Relaxed structures from a DFT study of these cases:
- Cu in place of one Pt atom in the top plane of the Pt(111) surface
- Cu in place of one Pt atom 2.3 Å below the Pt(111) surface
- Cu in place of one Pt atom 4.6 Å below the Pt(111) surface

They can include metastable forms, forms that only their symmetry keeps from distorting, and reference structures, such as a clean host or a free molecule. Many lattices were held, and may come from another functional. Learned potentials proposed many of the starting structures, and made any amorphous part.

A slab (1 Cu and 41 Pt atoms), relaxed in rev-vdW-DF2 with the first 14 atoms held:
42
Lattice="7.3901 0 0 -3.695 6.4 0 0 0 24.9" pbc="T T F"
Pt 4.223 0.61 5.5
Pt -0.528 1.524 5.5
Pt 2.111 2.438 5.5
Pt 4.751 3.352 5.5
Pt 0 4.267 5.5
Pt 2.639 5.181 5.5
Pt -2.112 6.095 5.5
Pt 5.807 0.305 7.781
Pt 1.056 1.219 7.781
Pt 3.695 2.133 7.781
Pt -1.056 3.048 7.781
Pt 1.584 3.962 7.781
Pt 4.223 4.876 7.781
Pt -0.528 5.79 7.781
Pt 2.642 0.91 10.048
Pt 0.529 2.746 10.048
Pt 3.691 6.399 10.048
Pt 5.276 1.827 10.056
Pt 3.169 3.659 10.056
Pt -1.581 4.569 10.056
Pt 1.056 5.485 10.066
Pt 4.223 0.606 12.342
Pt -0.529 1.52 12.312
Pt 2.111 2.441 12.311
Pt 4.752 3.352 12.327
Pt 0.004 4.266 12.342
Pt 2.638 5.182 12.341
Pt -2.107 6.093 12.311
Pt 5.799 0.288 14.635
Pt 1.058 1.218 14.569
Pt 3.688 2.137 14.59
Pt -1.053 3.036 14.59
Pt 1.577 3.976 14.635
Pt 4.234 4.88 14.59
Pt -0.508 5.789 14.635
Pt 2.65 0.925 16.879
Pt 5.279 1.817 16.878
Pt 0.516 2.741 16.879
Pt 3.164 3.661 16.879
Pt -1.572 4.572 16.879
Cu 1.06 5.483 16.876
Pt -3.685 6.386 16.879

A slab (1 Cu and 41 Pt atoms), relaxed in rev-vdW-DF2 with the first 14 atoms held:
42
Lattice="7.3901 0 0 -3.695 6.4 0 0 0 24.9" pbc="T T F"
Pt 4.223 0.61 5.5
Pt -0.528 1.524 5.5
Pt 2.111 2.438 5.5
Pt 4.751 3.352 5.5
Pt 0 4.267 5.5
Pt 2.639 5.181 5.5
Pt -2.112 6.095 5.5
Pt 5.807 0.305 7.781
Pt 1.056 1.219 7.781
Pt 3.695 2.133 7.781
Pt -1.056 3.048 7.781
Pt 1.584 3.962 7.781
Pt 4.223 4.876 7.781
Pt -0.528 5.79 7.781
Pt 2.644 0.916 10.048
Pt 5.278 1.824 10.048
Pt 0.528 2.743 10.049
Pt 1.053 5.489 10.048
Pt 3.167 3.662 10.067
Pt -1.586 4.569 10.067
Pt -3.69 6.399 10.066
Pt 4.225 0.61 12.334
Pt -0.535 1.537 12.316
Pt 2.106 2.425 12.316
Pt 4.737 3.372 12.347
Pt 0.017 4.268 12.315
Pt 2.665 5.185 12.346
Pt -2.119 6.073 12.346
Pt 5.846 0.309 14.577
Pt 1.077 1.185 14.565
Pt 3.677 2.163 14.577
Pt -1.091 3.05 14.565
Pt 1.607 3.994 14.565
Cu 4.228 4.877 14.591
Pt -0.538 5.758 14.577
Pt 0.532 2.744 16.822
Pt 3.181 3.68 16.831
Pt -1.601 4.57 16.833
Pt -3.676 6.383 16.832
Pt 2.646 0.912 16.859
Pt 5.28 1.83 16.859
Pt 1.063 5.49 16.859

A slab (1 Cu and 41 Pt atoms), relaxed in rev-vdW-DF2 with the first 14 atoms held:
42
Lattice="7.3901 0 0 -3.695 6.4 0 0 0 24.9" pbc="T T F"
Pt 4.223 0.61 5.5
Pt -0.528 1.524 5.5
Pt 2.111 2.438 5.5
Pt 4.751 3.352 5.5
Pt 0 4.267 5.5
Pt 2.639 5.181 5.5
Pt -2.112 6.095 5.5
Pt 5.807 0.305 7.781
Pt 1.056 1.219 7.781
Pt 3.695 2.133 7.781
Pt -1.056 3.048 7.781
Pt 1.584 3.962 7.781
Pt 4.223 4.876 7.781
Pt -0.528 5.79 7.781
Pt 7.386 0.006 10.049
Pt 2.637 0.906 10.049
Pt 0.537 2.744 10.049
Pt 5.269 1.847 10.068
Pt 3.19 3.656 10.068
Pt -1.594 4.552 10.068
Pt 1.057 5.485 10.064
Pt 4.216 0.64 12.304
Pt -0.557 1.526 12.296
Pt 2.132 2.461 12.296
Cu 4.753 3.35 12.297
Pt -0.021 4.242 12.304
Pt 2.673 5.171 12.304
Pt -2.098 6.065 12.297
Pt 1.057 1.217 14.546
Pt 3.705 2.148 14.526
Pt -1.072 3.045 14.526
Pt 4.235 4.858 14.525
Pt 5.817 0.292 14.555
Pt 1.572 3.958 14.555
Pt -0.522 5.802 14.555
Pt 5.279 1.832 16.832
Pt 3.175 3.655 16.832
Pt -1.585 4.567 16.832
Pt -0.002 0.015 16.865
Pt 2.629 0.901 16.864
Pt 0.547 2.738 16.865
Pt 1.058 5.484 16.854
